Relaxed structures from a DFT study of the reaction SnH4(g) → SnH3* + H* (dissociative adsorption; SnH3 goes to the Si adatom and H to the Si rest atom) at an adatom and the nearest rest atom (bare Si and bare Si) on clean Si(111)-2×2 with adatoms

They can include metastable forms and reference structures, such as a clean host or a free molecule. Learned potentials proposed many of the starting structures, and made any amorphous part.

A slab (H16Si99Sn), relaxed in r2SCAN+rVV10 with the first 36 atoms held:
116
Lattice="13.3149 0 0 6.6575 11.5311 0 0 0 30" pbc="T T F"
H 0 0 6
H 6.657 0 6
H 3.329 1.922 6
H 9.986 1.922 6
H 6.658 3.844 6
H 13.315 3.844 6
H 3.329 5.766 6
H 9.986 5.766 6
H 6.657 7.687 6
H 13.315 7.687 6
H 9.986 9.609 6
H 16.644 9.609 6
Si 0 0 7.49
Si 6.657 0 7.49
Si 3.329 1.922 7.49
Si 9.986 1.922 7.49
Si 6.658 3.844 7.49
Si 13.315 3.844 7.49
Si 3.329 5.766 7.49
Si 9.986 5.766 7.49
Si 6.657 7.687 7.49
Si 13.315 7.687 7.49
Si 9.986 9.609 7.49
Si 16.644 9.609 7.49
Si 2.219 0 8.275
Si 8.877 0 8.275
Si 5.548 1.922 8.275
Si 12.205 1.922 8.275
Si 2.219 3.844 8.275
Si 8.877 3.844 8.275
Si 5.548 5.766 8.275
Si 12.205 5.766 8.275
Si 8.877 7.687 8.275
Si 15.534 7.687 8.275
Si 5.548 9.609 8.275
Si 12.205 9.609 8.275
Si 2.214 0.004 10.636
Si 5.55 1.926 10.585
Si 12.211 1.922 10.641
Si 15.529 3.839 10.639
Si 8.875 3.852 10.639
Si 5.555 5.769 10.64
Si 12.208 5.761 10.585
Si 8.875 7.685 10.636
Si 15.531 7.693 10.64
Si 12.211 9.607 10.636
Si 18.856 9.61 10.584
Si 15.532 11.524 10.639
Si 4.455 0.029 11.383
Si 7.745 1.922 11.393
Si 4.449 3.824 11.393
Si 11.108 3.865 11.404
Si 14.4 5.766 11.401
Si 4.451 7.71 11.403
Si 11.114 7.656 11.388
Si 7.729 9.609 11.387
Si 17.766 11.511 11.402
Si 1.11 1.921 11.46
Si 7.77 5.77 11.456
Si 14.424 9.609 11.459
Si 4.467 0.05 13.725
Si 7.698 1.915 13.749
Si 4.467 3.78 13.748
Si 11.134 7.624 13.731
Si 7.69 9.611 13.729
Si 14.414 1.92 13.837
Si 11.131 3.917 13.763
Si 7.778 5.784 13.832
Si 14.344 5.773 13.759
Si 4.485 7.756 13.761
Si 14.429 9.6 13.836
Si 17.8 11.465 13.759
Si 9.978 9.6 14.147
Si 9.992 1.921 14.187
Si 16.641 5.771 14.183
Si 3.317 1.911 14.636
Si 6.668 3.86 14.614
Si 13.312 11.515 14.635
Si 0.012 0 14.674
Si 13.32 3.84 14.666
Si 9.982 5.778 14.675
Si 6.671 7.69 14.675
Si 13.309 7.698 14.673
Si 16.638 9.612 14.665
Si 9.985 9.612 16.379
Si 10.002 1.928 16.466
Si 16.638 5.787 16.46
Si 3.337 1.897 17.035
Si 6.653 3.839 17.006
Si 13.289 11.524 17.036
Si 13.234 3.978 17.072
Si 10.134 5.813 17.083
Si 13.224 7.581 17.079
Si 6.627 7.838 17.085
Si 16.801 9.608 17.072
Si 6.61 11.4 17.081
Si 8.958 0.096 17.604
Si 12.113 1.916 17.582
Si 8.977 3.771 17.593
Si 15.578 3.964 17.595
Si 5.432 5.816 17.591
Si 15.574 7.606 17.583
Si 8.981 7.863 17.633
Si 11.994 9.582 17.626
Si 8.959 11.338 17.629
Si 5.553 1.929 17.778
Si 12.208 5.774 18.188
Si 5.555 9.615 18.187
Si 10.005 1.927 18.877
Si 16.639 5.782 18.872
Si 10.001 9.629 19.011
H 5.569 1.956 19.269
H 10.022 9.641 20.562
H 3.528 0.692 21.036
Sn 11.377 10.993 21.524
H 10.37 10.491 22.892

A slab (H16Si99Sn), relaxed in r2SCAN+rVV10 with the first 36 atoms held:
116
Lattice="13.3149 0 0 6.6575 11.5311 0 0 0 30" pbc="T T F"
H 0 0 6
H 6.657 0 6
H 3.329 1.922 6
H 9.986 1.922 6
H 6.658 3.844 6
H 13.315 3.844 6
H 3.329 5.766 6
H 9.986 5.766 6
H 6.657 7.687 6
H 13.315 7.687 6
H 9.986 9.609 6
H 16.644 9.609 6
Si 0 0 7.49
Si 6.657 0 7.49
Si 3.329 1.922 7.49
Si 9.986 1.922 7.49
Si 6.658 3.844 7.49
Si 13.315 3.844 7.49
Si 3.329 5.766 7.49
Si 9.986 5.766 7.49
Si 6.657 7.687 7.49
Si 13.315 7.687 7.49
Si 9.986 9.609 7.49
Si 16.644 9.609 7.49
Si 2.219 0 8.275
Si 8.877 0 8.275
Si 5.548 1.922 8.275
Si 12.205 1.922 8.275
Si 2.219 3.844 8.275
Si 8.877 3.844 8.275
Si 5.548 5.766 8.275
Si 12.205 5.766 8.275
Si 8.877 7.687 8.275
Si 15.534 7.687 8.275
Si 5.548 9.609 8.275
Si 12.205 9.609 8.275
Si 2.213 0.004 10.639
Si 5.544 1.921 10.583
Si 12.209 1.922 10.637
Si 15.53 3.84 10.639
Si 8.873 3.851 10.635
Si 5.556 5.768 10.64
Si 12.206 5.771 10.582
Si 8.874 7.683 10.643
Si 15.533 7.691 10.638
Si 5.548 9.601 10.588
Si 12.213 9.607 10.64
Si 15.534 11.528 10.638
Si 4.45 0.019 11.394
Si 7.733 1.925 11.385
Si 4.454 3.822 11.391
Si 11.111 3.876 11.384
Si 14.395 5.768 11.395
Si 4.449 7.705 11.412
Si 11.108 7.667 11.404
Si 7.741 9.609 11.404
Si 17.773 11.5 11.39
Si 14.422 1.922 11.454
Si 7.769 5.765 11.463
Si 14.429 9.609 11.455
Si 7.707 1.929 13.729
Si 4.483 3.787 13.741
Si 11.124 3.907 13.723
Si 14.34 5.76 13.744
Si 17.79 11.468 13.733
Si 4.48 0.054 13.751
Si 14.407 1.921 13.829
Si 7.779 5.776 13.843
Si 11.135 7.614 13.764
Si 17.776 7.742 13.772
Si 7.683 9.616 13.763
Si 14.439 9.601 13.829
Si 9.993 1.922 14.158
Si 16.625 5.745 14.21
Si 9.982 9.602 14.185
Si 3.315 1.923 14.612
Si 13.299 3.835 14.649
Si 6.672 3.857 14.648
Si 13.337 11.524 14.626
Si 13.309 0.012 14.677
Si 9.986 5.756 14.681
Si 6.657 7.681 14.666
Si 13.324 7.697 14.662
Si 16.642 9.62 14.675
Si 9.996 1.934 16.392
Si 16.651 5.809 16.471
Si 9.986 9.608 16.466
Si 6.701 0.022 17.021
Si 3.352 1.926 17.004
Si 13.194 3.942 17.037
Si 6.694 3.833 17.055
Si 10.135 5.743 17.093
Si 13.257 7.56 17.068
Si 6.604 7.84 17.069
Si 16.789 9.657 17.077
Si 19.863 11.444 17.087
Si 15.534 3.971 17.619
Si 5.432 5.812 17.607
Si 15.608 7.629 17.601
Si 8.945 7.772 17.59
Si 12.097 9.596 17.591
Si 8.898 11.417 17.598
Si 9.024 0.188 17.651
Si 12.002 1.932 17.65
Si 9.023 3.676 17.658
Si 5.561 1.918 17.772
Si 12.228 5.759 18.172
Si 18.864 9.62 18.183
Si 16.725 5.969 18.949
Si 9.99 9.606 18.876
Si 10.001 1.931 19.069
H 5.565 1.877 19.263
H 3.85 3.276 20.424
Sn 15.463 3.78 20.375
H 16.242 5.605 20.479
H 9.984 1.928 20.567

A slab (H16Si99Sn), relaxed in r2SCAN+rVV10 with the first 36 atoms held:
116
Lattice="13.3149 0 0 6.6575 11.5311 0 0 0 30" pbc="T T F"
H 0 0 6
H 6.657 0 6
H 3.329 1.922 6
H 9.986 1.922 6
H 6.658 3.844 6
H 13.315 3.844 6
H 3.329 5.766 6
H 9.986 5.766 6
H 6.657 7.687 6
H 13.315 7.687 6
H 9.986 9.609 6
H 16.644 9.609 6
Si 0 0 7.49
Si 6.657 0 7.49
Si 3.329 1.922 7.49
Si 9.986 1.922 7.49
Si 6.658 3.844 7.49
Si 13.315 3.844 7.49
Si 3.329 5.766 7.49
Si 9.986 5.766 7.49
Si 6.657 7.687 7.49
Si 13.315 7.687 7.49
Si 9.986 9.609 7.49
Si 16.644 9.609 7.49
Si 2.219 0 8.275
Si 8.877 0 8.275
Si 5.548 1.922 8.275
Si 12.205 1.922 8.275
Si 2.219 3.844 8.275
Si 8.877 3.844 8.275
Si 5.548 5.766 8.275
Si 12.205 5.766 8.275
Si 8.877 7.687 8.275
Si 15.534 7.687 8.275
Si 5.548 9.609 8.275
Si 12.205 9.609 8.275
Si 2.213 0.005 10.64
Si 5.543 1.922 10.584
Si 12.208 1.922 10.636
Si 15.528 3.838 10.64
Si 8.876 3.85 10.636
Si 5.555 5.768 10.64
Si 12.208 5.77 10.584
Si 8.874 7.684 10.64
Si 15.532 7.691 10.64
Si 5.55 9.605 10.585
Si 12.213 9.607 10.639
Si 15.533 11.525 10.636
Si 4.45 0.019 11.394
Si 7.734 1.922 11.381
Si 4.45 3.824 11.394
Si 11.115 3.875 11.389
Si 14.399 5.765 11.403
Si 4.45 7.709 11.402
Si 11.108 7.665 11.402
Si 7.742 9.609 11.402
Si 17.772 11.5 11.39
Si 14.419 1.922 11.457
Si 7.769 5.766 11.458
Si 14.427 9.608 11.458
Si 7.709 1.922 13.721
Si 4.48 3.787 13.75
Si 11.132 3.907 13.731
Si 17.789 11.468 13.732
Si 4.479 0.056 13.75
Si 14.402 1.922 13.833
Si 7.777 5.776 13.834
Si 14.342 5.758 13.76
Si 11.131 7.613 13.759
Si 17.787 7.761 13.76
Si 7.685 9.617 13.76
Si 14.434 9.599 13.834
Si 9.994 1.922 14.156
Si 16.64 5.77 14.184
Si 9.983 9.603 14.183
Si 3.31 1.922 14.615
Si 6.677 3.851 14.63
Si 13.334 11.524 14.63
Si 13.307 0.01 14.678
Si 13.307 3.834 14.677
Si 9.982 5.754 14.675
Si 6.659 7.683 14.664
Si 13.317 7.693 14.665
Si 16.639 9.62 14.675
Si 9.988 1.924 16.391
Si 16.628 5.78 16.461
Si 9.973 9.601 16.461
Si 6.686 0.023 17.029
Si 3.341 1.924 17.01
Si 6.685 3.823 17.028
Si 13.199 3.941 17.087
Si 10.124 5.737 17.083
Si 13.239 7.551 17.072
Si 6.583 7.826 17.071
Si 16.78 9.641 17.083
Si 19.855 11.436 17.086
Si 9.013 0.179 17.65
Si 11.991 1.923 17.649
Si 15.55 3.969 17.596
Si 5.425 5.785 17.591
Si 15.587 7.614 17.581
Si 8.931 7.763 17.58
Si 12.082 9.591 17.594
Si 8.891 11.409 17.595
Si 9.011 3.667 17.651
Si 5.548 1.923 17.772
Si 12.199 5.762 18.187
Si 18.856 9.614 18.187
Si 16.638 5.779 18.874
Si 9.974 9.599 18.874
Si 9.989 1.921 19.068
Sn 5.554 1.93 20.346
H 9.97 1.922 20.565
H 7.004 1.232 20.933
H 5.437 3.531 20.942
H 4.229 1.029 20.952

A slab (H16Si99Sn), relaxed in r2SCAN+rVV10 with the first 36 atoms held:
116
Lattice="13.3149 0 0 6.6575 11.5311 0 0 0 30" pbc="T T F"
H 0 0 6
H 6.657 0 6
H 3.329 1.922 6
H 9.986 1.922 6
H 6.658 3.844 6
H 13.315 3.844 6
H 3.329 5.766 6
H 9.986 5.766 6
H 6.657 7.687 6
H 13.315 7.687 6
H 9.986 9.609 6
H 16.644 9.609 6
Si 0 0 7.49
Si 6.657 0 7.49
Si 3.329 1.922 7.49
Si 9.986 1.922 7.49
Si 6.658 3.844 7.49
Si 13.315 3.844 7.49
Si 3.329 5.766 7.49
Si 9.986 5.766 7.49
Si 6.657 7.687 7.49
Si 13.315 7.687 7.49
Si 9.986 9.609 7.49
Si 16.644 9.609 7.49
Si 2.219 0 8.275
Si 8.877 0 8.275
Si 5.548 1.922 8.275
Si 12.205 1.922 8.275
Si 2.219 3.844 8.275
Si 8.877 3.844 8.275
Si 5.548 5.766 8.275
Si 12.205 5.766 8.275
Si 8.877 7.687 8.275
Si 15.534 7.687 8.275
Si 5.548 9.609 8.275
Si 12.205 9.609 8.275
Si 2.213 0.006 10.64
Si 5.543 1.922 10.584
Si 12.208 1.922 10.636
Si 15.528 3.838 10.64
Si 8.876 3.85 10.636
Si 5.555 5.768 10.639
Si 12.208 5.77 10.585
Si 8.874 7.684 10.64
Si 15.532 7.691 10.64
Si 5.55 9.605 10.585
Si 12.213 9.607 10.639
Si 15.534 11.525 10.636
Si 4.45 0.019 11.394
Si 7.734 1.922 11.38
Si 4.45 3.825 11.393
Si 11.115 3.876 11.39
Si 14.4 5.765 11.403
Si 4.45 7.709 11.402
Si 11.108 7.666 11.402
Si 7.742 9.609 11.403
Si 17.772 11.499 11.39
Si 14.419 1.922 11.457
Si 7.77 5.767 11.457
Si 14.427 9.608 11.457
Si 4.479 0.056 13.749
Si 7.71 1.922 13.72
Si 4.48 3.787 13.749
Si 11.131 3.907 13.732
Si 17.789 11.468 13.732
Si 14.402 1.922 13.833
Si 7.778 5.777 13.833
Si 14.343 5.758 13.761
Si 11.131 7.614 13.76
Si 17.787 7.761 13.761
Si 7.685 9.618 13.761
Si 14.435 9.598 13.833
Si 9.994 1.922 14.156
Si 16.641 5.77 14.185
Si 9.983 9.604 14.185
Si 3.309 1.922 14.614
Si 6.677 3.852 14.627
Si 13.335 11.523 14.628
Si 13.306 0.01 14.679
Si 13.306 3.834 14.678
Si 9.982 5.755 14.675
Si 6.66 7.683 14.665
Si 13.318 7.693 14.665
Si 16.639 9.62 14.676
Si 9.986 1.924 16.39
Si 16.629 5.78 16.463
Si 9.973 9.603 16.464
Si 6.686 0.023 17.024
Si 3.34 1.924 17.008
Si 6.685 3.823 17.023
Si 13.198 3.941 17.088
Si 10.123 5.738 17.084
Si 13.24 7.552 17.073
Si 6.583 7.826 17.072
Si 16.78 9.641 17.084
Si 19.854 11.436 17.088
Si 9.011 0.179 17.649
Si 9.01 3.668 17.649
Si 15.549 3.968 17.595
Si 5.427 5.784 17.592
Si 15.588 7.614 17.583
Si 8.932 7.765 17.582
Si 12.084 9.592 17.593
Si 8.89 11.411 17.597
Si 11.989 1.923 17.65
Si 5.548 1.923 17.764
Si 12.199 5.763 18.188
Si 18.856 9.613 18.189
Si 16.637 5.776 18.875
Si 9.977 9.601 18.875
Si 9.985 1.924 19.068
Sn 5.569 1.926 20.338
H 9.96 1.924 20.565
H 6.462 0.585 20.919
H 6.297 3.364 20.919
H 3.973 1.832 20.954

A slab (H16Si99Sn), relaxed in r2SCAN+rVV10 with the first 36 atoms held:
116
Lattice="13.3149 0 0 6.6575 11.5311 0 0 0 30" pbc="T T F"
H 0 0 6
H 6.657 0 6
H 3.329 1.922 6
H 9.986 1.922 6
H 6.658 3.844 6
H 13.315 3.844 6
H 3.329 5.766 6
H 9.986 5.766 6
H 6.657 7.687 6
H 13.315 7.687 6
H 9.986 9.609 6
H 16.644 9.609 6
Si 0 0 7.49
Si 6.657 0 7.49
Si 3.329 1.922 7.49
Si 9.986 1.922 7.49
Si 6.658 3.844 7.49
Si 13.315 3.844 7.49
Si 3.329 5.766 7.49
Si 9.986 5.766 7.49
Si 6.657 7.687 7.49
Si 13.315 7.687 7.49
Si 9.986 9.609 7.49
Si 16.644 9.609 7.49
Si 2.219 0 8.275
Si 8.877 0 8.275
Si 5.548 1.922 8.275
Si 12.205 1.922 8.275
Si 2.219 3.844 8.275
Si 8.877 3.844 8.275
Si 5.548 5.766 8.275
Si 12.205 5.766 8.275
Si 8.877 7.687 8.275
Si 15.534 7.687 8.275
Si 5.548 9.609 8.275
Si 12.205 9.609 8.275
Si 2.214 0.005 10.64
Si 5.543 1.922 10.584
Si 12.209 1.922 10.636
Si 8.876 3.85 10.636
Si 15.529 3.839 10.64
Si 5.555 5.768 10.64
Si 12.208 5.77 10.584
Si 8.874 7.683 10.64
Si 15.532 7.692 10.64
Si 5.55 9.605 10.584
Si 12.213 9.607 10.639
Si 15.534 11.526 10.637
Si 4.45 0.019 11.394
Si 7.734 1.922 11.382
Si 4.45 3.824 11.394
Si 11.115 3.875 11.389
Si 14.4 5.766 11.401
Si 4.451 7.709 11.401
Si 11.108 7.666 11.4
Si 7.742 9.609 11.402
Si 17.772 11.5 11.39
Si 14.42 1.922 11.458
Si 7.769 5.765 11.46
Si 14.426 9.61 11.459
Si 4.479 0.056 13.749
Si 7.71 1.923 13.722
Si 4.48 3.788 13.749
Si 11.132 3.907 13.731
Si 17.789 11.47 13.731
Si 14.405 1.922 13.835
Si 7.776 5.775 13.837
Si 14.342 5.759 13.758
Si 11.13 7.613 13.757
Si 17.788 7.762 13.758
Si 7.685 9.617 13.759
Si 14.434 9.601 13.837
Si 9.994 1.923 14.156
Si 16.64 5.771 14.182
Si 9.982 9.603 14.182
Si 3.313 1.922 14.617
Si 6.675 3.849 14.634
Si 13.333 11.526 14.633
Si 13.307 0.009 14.676
Si 13.307 3.836 14.675
Si 9.983 5.755 14.674
Si 6.659 7.683 14.664
Si 13.317 7.693 14.663
Si 16.64 9.621 14.674
Si 9.989 1.925 16.394
Si 16.63 5.78 16.458
Si 9.974 9.602 16.459
Si 6.687 0.019 17.032
Si 3.339 1.924 17.011
Si 6.686 3.827 17.033
Si 13.201 3.942 17.083
Si 10.124 5.74 17.082
Si 13.24 7.55 17.07
Si 6.584 7.828 17.071
Si 16.782 9.639 17.081
Si 19.857 11.435 17.084
Si 9.014 0.176 17.64
Si 11.997 1.923 17.637
Si 9.014 3.671 17.643
Si 15.55 3.97 17.592
Si 5.425 5.788 17.591
Si 15.588 7.614 17.581
Si 8.931 7.764 17.581
Si 12.083 9.589 17.591
Si 8.891 11.408 17.592
Si 5.549 1.922 17.77
Si 12.2 5.762 18.186
Si 18.857 9.615 18.187
Si 16.634 5.78 18.867
Si 9.975 9.597 18.867
Si 9.996 1.922 19.082
H 5.53 1.923 19.264
Sn 9.978 1.869 21.668
H 10.725 0.438 22.237
H 8.366 1.907 22.247
H 10.815 3.219 22.304
